Relaxed structures: monolayer arsenene on Pb(100)

The learned potential PET-MAD placed the sheet on the contact. DFT then relaxed the sheet and the contact's outer planes.

The sheet on a slab of the contact (As36Pb64), relaxed in r2SCAN+rVV10:
100
Lattice="-3.5594 12.3302 0 -14.2377 -6.1651 0 0 0 26.181" pbc="T T F"
Pb -14.46 -3.66 7.097
Pb -9.566 -3.275 7.097
Pb -12.236 -0.963 7.097
Pb -7.341 -0.578 7.097
Pb -2.447 -0.193 7.097
Pb -14.905 1.349 7.097
Pb -10.011 1.734 7.097
Pb -5.117 2.119 7.097
Pb -12.68 4.046 7.097
Pb -7.786 4.431 7.097
Pb -2.892 4.817 7.097
Pb -15.35 6.358 7.097
Pb -10.456 6.743 7.097
Pb -5.562 7.128 7.097
Pb -8.231 9.44 7.097
Pb -3.337 9.826 7.097
Pb -12.013 -3.468 9.385
Pb -7.119 -3.082 9.385
Pb -14.683 -1.156 9.385
Pb -9.788 -0.771 9.385
Pb -4.894 -0.385 9.385
Pb 0 0 9.385
Pb -12.458 1.541 9.385
Pb -7.564 1.927 9.385
Pb -2.67 2.312 9.385
Pb -15.127 3.853 9.385
Pb -10.233 4.239 9.385
Pb -5.339 4.624 9.385
Pb -12.903 6.55 9.385
Pb -8.009 6.936 9.385
Pb -3.115 7.321 9.385
Pb -5.784 9.633 9.385
Pb -14.46 -3.66 12.043
Pb -9.566 -3.275 12.043
Pb -12.236 -0.963 12.043
Pb -7.341 -0.578 12.043
Pb -2.447 -0.193 12.043
Pb -14.905 1.349 12.043
Pb -10.011 1.734 12.043
Pb -5.117 2.119 12.043
Pb -12.68 4.046 12.043
Pb -7.786 4.431 12.043
Pb -2.892 4.817 12.043
Pb -15.35 6.358 12.043
Pb -10.456 6.743 12.043
Pb -5.562 7.128 12.043
Pb -8.231 9.44 12.043
Pb -3.337 9.826 12.043
Pb -9.788 -0.742 14.339
Pb -12.008 -3.461 14.351
Pb -14.708 -1.145 14.356
Pb -4.868 -0.396 14.374
Pb -12.488 1.544 14.351
Pb -7.562 1.943 14.352
Pb -2.668 2.311 14.366
Pb -15.119 3.83 14.371
Pb -10.246 4.221 14.367
Pb -5.344 4.628 14.367
Pb -17.788 6.156 14.368
Pb -12.871 6.517 14.372
Pb -8.014 6.915 14.382
Pb -3.121 7.316 14.373
Pb -10.646 9.227 14.376
Pb -5.784 9.616 14.38
As -12.562 4.211 17.374
As -12.581 -1.933 17.501
As -8.963 -1.95 17.488
As -14.403 1.135 17.503
As -10.723 1.15 17.451
As -14.38 7.297 17.459
As -10.72 7.289 17.451
As -16.199 4.218 17.641
As -8.897 4.226 17.606
As -14.378 -5.017 17.708
As -5.382 -1.951 17.669
As -7.161 1.135 17.706
As -1.94 4.218 17.72
As -3.662 1.137 17.805
As -7.145 7.304 17.796
As -3.709 7.298 17.839
As -5.429 10.393 17.846
As -5.428 4.214 17.874
As -10.765 -0.908 18.828
As -12.55 2.169 18.776
As -14.294 5.238 18.83
As -10.808 5.22 18.811
As -12.55 8.28 18.795
As -12.511 -3.957 18.925
As -14.307 -0.884 18.935
As -7.24 -0.983 18.978
As -16.058 2.177 19.031
As -9.028 2.155 18.956
As -9.053 8.294 18.997
As -1.864 2.19 19.137
As -3.616 11.462 19.139
As -3.688 -0.929 19.166
As -5.45 2.123 19.193
As -7.256 5.247 19.163
As -3.627 5.243 19.212
As -5.438 8.357 19.249

The sheet on a slab of the contact (As36Pb80), relaxed in r2SCAN+rVV10:
116
Lattice="-3.5594 12.3302 0 -14.2377 -6.1651 0 0 0 28.5199" pbc="T T F"
Pb -12.013 -3.468 7.117
Pb -7.119 -3.082 7.117
Pb -14.683 -1.156 7.117
Pb -9.788 -0.771 7.117
Pb -4.894 -0.385 7.117
Pb 0 0 7.117
Pb -12.458 1.541 7.117
Pb -7.564 1.927 7.117
Pb -2.67 2.312 7.117
Pb -15.127 3.853 7.117
Pb -10.233 4.239 7.117
Pb -5.339 4.624 7.117
Pb -12.903 6.55 7.117
Pb -8.009 6.936 7.117
Pb -3.115 7.321 7.117
Pb -5.784 9.633 7.117
Pb -14.46 -3.66 9.417
Pb -9.566 -3.275 9.417
Pb -12.236 -0.963 9.417
Pb -7.341 -0.578 9.417
Pb -2.447 -0.193 9.417
Pb -14.905 1.349 9.417
Pb -10.011 1.734 9.417
Pb -5.117 2.119 9.417
Pb -12.68 4.046 9.417
Pb -7.786 4.431 9.417
Pb -2.892 4.817 9.417
Pb -15.35 6.358 9.417
Pb -10.456 6.743 9.417
Pb -5.562 7.128 9.417
Pb -8.231 9.44 9.417
Pb -3.337 9.826 9.417
Pb -12.013 -3.468 11.998
Pb -7.119 -3.082 11.998
Pb -14.683 -1.156 11.998
Pb -9.788 -0.771 11.998
Pb -4.894 -0.385 11.998
Pb 0 0 11.998
Pb -12.458 1.541 11.998
Pb -7.564 1.927 11.998
Pb -2.67 2.312 11.998
Pb -15.127 3.853 11.998
Pb -10.233 4.239 11.998
Pb -5.339 4.624 11.998
Pb -12.903 6.55 11.998
Pb -8.009 6.936 11.998
Pb -3.115 7.321 11.998
Pb -5.784 9.633 11.998
Pb -14.46 -3.66 14.475
Pb -9.566 -3.275 14.475
Pb -12.236 -0.963 14.475
Pb -7.341 -0.578 14.475
Pb -2.447 -0.193 14.475
Pb -14.905 1.349 14.475
Pb -10.011 1.734 14.475
Pb -5.117 2.119 14.475
Pb -12.68 4.046 14.475
Pb -7.786 4.431 14.475
Pb -2.892 4.817 14.475
Pb -15.35 6.358 14.475
Pb -10.456 6.743 14.475
Pb -5.562 7.128 14.475
Pb -8.231 9.44 14.475
Pb -3.337 9.826 14.475
Pb -14.682 -1.162 16.816
Pb -9.761 -0.785 16.844
Pb -12.475 1.572 16.808
Pb -7.532 1.921 16.839
Pb -15.175 3.852 16.834
Pb -10.235 4.265 16.819
Pb -12.933 6.522 16.831
Pb -10.686 9.203 16.844
Pb -11.995 -3.485 16.867
Pb -4.869 -0.43 16.87
Pb -0.009 0.009 16.901
Pb -2.662 2.303 16.861
Pb -5.34 4.621 16.858
Pb -7.991 6.951 16.864
Pb -3.162 7.333 16.853
Pb -5.78 9.649 16.922
As -9.341 -2.739 19.835
As -7.528 0.34 19.871
As -11.121 0.369 19.874
As -12.891 3.479 19.88
As -9.299 3.451 19.917
As -14.718 6.53 19.912
As -11.064 6.549 19.878
As -12.923 -2.701 19.995
As -14.688 0.401 19.977
As -5.754 3.442 20.003
As -16.496 3.457 20.032
As -9.262 9.623 19.963
As -3.94 0.382 20.059
As -0.446 0.388 20.138
As -2.203 3.476 20.073
As -7.513 6.542 20.072
As -4.005 6.536 20.081
As -5.754 9.631 20.171
As -7.574 -1.72 21.243
As -9.319 1.365 21.24
As -12.888 7.546 21.23
As -11.073 -1.678 21.263
As -12.863 1.438 21.282
As -5.808 1.36 21.34
As -14.65 4.488 21.309
As -11.1 4.494 21.258
As -12.841 -4.735 21.398
As -14.65 -1.622 21.404
As -7.554 4.44 21.366
As -4.009 4.464 21.434
As -9.35 7.578 21.352
As -2.197 7.57 21.413
As -4.019 -1.655 21.459
As -2.217 1.449 21.49
As -5.76 7.547 21.496
As -3.955 10.663 21.507
